Relaxed crystal structures

Mg2H(BH4)3 (R32), relaxed in r2SCAN:
{"group": "R32", "cell": {"a": 7.964, "c": 15.051}, "sites": [["Mg", "6c", 0, 0, 0.1185], ["B", "9e", 0.4771, 0, 0.5], ["H", "3a", 0, 0, 0], ["H", "18f", 0.6278, 0.1185, 0.5361], ["H", "18f", 0.4182, 0.0647, 0.4423]]}

Mg2H(BH4)3 (C2), relaxed in r2SCAN:
{"group": "C2", "cell": {"a": 11.222, "b": 7.771, "c": 6.533, "beta": 109.71}, "sites": [["Mg", "4c", 0.1178, 0, 0.3805], ["B", "2a", 0, 0.9557, 0], ["B", "4c", 0.2466, 0.7457, 0.4781], ["H", "2b", 0, 0.0464, 0.5], ["H", "4c", 0.0165, 0.8624, 0.8626], ["H", "4c", 0.0928, 0.0494, 0.0647], ["H", "4c", 0.1527, 0.7686, 0.5299], ["H", "4c", 0.1622, 0.2512, 0.3547], ["H", "4c", 0.2313, 0.6099, 0.3798], ["H", "4c", 0.2354, 0.3547, 0.6428]]}

Mg4H(BH4)7 (C2), relaxed in r2SCAN:
{"group": "C2", "cell": {"a": 14.219, "b": 7.5, "c": 12.829, "beta": 118.5}, "sites": [["Mg", "4c", 0.4306, 0, 0.2904], ["Mg", "4c", 0.0532, -0.0009, 0.1554], ["B", "4c", 0.2427, 0.959, 0.2255], ["B", "4c", 0.4704, 0.7473, 0.2012], ["B", "4c", 0.0081, 0.7458, 0.2367], ["B", "2b", 0, 0.5509, 0.5], ["H", "2a", 0, 0.033, 0], ["H", "4c", 0.2762, 0.0575, 0.1747], ["H", "4c", 0.2066, 0.0545, 0.2752], ["H", "4c", 0.31, 0.8651, 0.3023], ["H", "4c", 0.1783, 0.8594, 0.1508], ["H", "4c", 0.4885, 0.7502, 0.3044], ["H", "4c", 0.9926, 0.7503, 0.1344], ["H", "4c", 0.4167, 0.8712, 0.1406], ["H", "4c", 0.0596, 0.8699, 0.2991], ["H", "4c", 0.4203, 0.2528, 0.2316], ["H", "4c", 0.0568, 0.2573, 0.2027], ["H", "4c", 0.5594, 0.1112, 0.2814], ["H", "4c", 0.92, 0.1116, 0.1574], ["H", "4c", 0.5434, 0.954, 0.4592], ["H", "4c", 0.4304, 0.1472, 0.4282]]}

Mg4BeH4(BH4)6 (P-4), relaxed in r2SCAN:
{"group": "P-4", "cell": {"a": 9.336, "c": 6.176}, "sites": [["Be", "1a", 0, 0, 0], ["Mg", "4h", 0.257, 0.0144, 0.2978], ["B", "4h", 0.1819, 0.2269, 0.4445], ["B", "2g", 0, 0.5, 0.8299], ["H", "4h", 0.117, 0.9452, 0.1245], ["H", "4h", 0.16, 0.3428, 0.5253], ["H", "4h", 0.0757, 0.1501, 0.4436], ["H", "4h", 0.2153, 0.244, 0.2559], ["H", "4h", 0.2753, 0.1659, 0.5477], ["H", "4h", 0.455, 0.0954, 0.2868], ["H", "4h", 0.4089, 0.9459, 0.0553]]}

Mg4H(BH4)7 (Cm), relaxed in r2SCAN:
{"group": "Cm", "cell": {"a": 12.987, "b": 8.197, "c": 11.658, "beta": 104.69}, "sites": [["Mg", "2a", 0, 0, 0], ["Mg", "2a", 0.6195, 0, 0.8652], ["Mg", "2a", 0.5169, 0, 0.555], ["Mg", "2a", 0.1364, 0, 0.4195], ["B", "2a", 0.096, 0, 0.2063], ["B", "2a", 0.8111, 0, 0.9074], ["B", "4b", 0.0473, 0.2674, 0.9438], ["B", "2a", 0.3283, 0, 0.4724], ["B", "4b", 0.562, 0.2704, 0.4989], ["H", "2a", 0.5876, 0, 0.707], ["H", "2a", 0.9987, 0, 0.172], ["H", "2a", 0.1428, 0, 0.1283], ["H", "4b", 0.1213, 0.1253, 0.2625], ["H", "2a", 0.8487, 0, 0.0149], ["H", "2a", 0.8764, 0, 0.8486], ["H", "4b", 0.7598, 0.1254, 0.8828], ["H", "4b", 0.081, 0.141, 0.9112], ["H", "4b", 0.9868, 0.2499, 0.0074], ["H", "4b", 0.1243, 0.3415, 1.0023], ["H", "4b", -0.0027, 0.3373, 0.8548], ["H", "2a", 0.3691, 0, 0.5794], ["H", "2a", 0.3906, 0, 0.4099], ["H", "4b", 0.2771, 0.1256, 0.45], ["H", "4b", 0.5965, 0.1436, 0.4672], ["H", "4b", 0.4996, 0.2531, 0.5599], ["H", "4b", 0.6382, 0.3445, 0.5587], ["H", "4b", 0.5137, 0.3403, 0.409]]}

Mg4H(BH4)7 (Cm), relaxed in r2SCAN:
{"group": "Cm", "cell": {"a": 13.003, "b": 8.204, "c": 11.23, "beta": 87.5}, "sites": [["Mg", "2a", 0, 0, 0], ["Mg", "2a", 0.6549, 0, 0.8645], ["Mg", "2a", 0.7093, 0, 0.5545], ["Mg", "2a", 0.0641, 0, 0.4199], ["B", "2a", 0.0402, 0, 0.2072], ["B", "2a", 0.8359, 0, 0.9059], ["B", "4b", 0.0626, 0.2671, 0.9435], ["B", "2a", 0.8829, 0, 0.4756], ["B", "4b", 0.6548, 0.2705, 0.4972], ["H", "2a", 0.6619, 0, 0.7054], ["H", "2a", 0.9522, 0, 0.1733], ["H", "2a", 0.1076, 0, 0.1283], ["H", "4b", 0.05, 0.1255, 0.2634], ["H", "2a", 0.8447, 0, 0.0139], ["H", "2a", 0.9169, 0, 0.8471], ["H", "4b", 0.7912, 0.1253, 0.881], ["H", "4b", 0.1046, 0.1407, 0.9105], ["H", "4b", 0.9854, 0.2497, 0.0075], ["H", "4b", 0.1242, 0.3408, 0.0022], ["H", "4b", 0.0362, 0.3372, 0.8542], ["H", "2a", 0.8607, 0, 0.5828], ["H", "2a", 0.8099, 0, 0.4111], ["H", "4b", 0.93, 0.1256, 0.4543], ["H", "4b", 0.614, 0.1441, 0.4654], ["H", "4b", 0.7294, 0.2526, 0.5573], ["H", "4b", 0.5907, 0.3443, 0.5585], ["H", "4b", 0.6851, 0.3409, 0.4067]]}
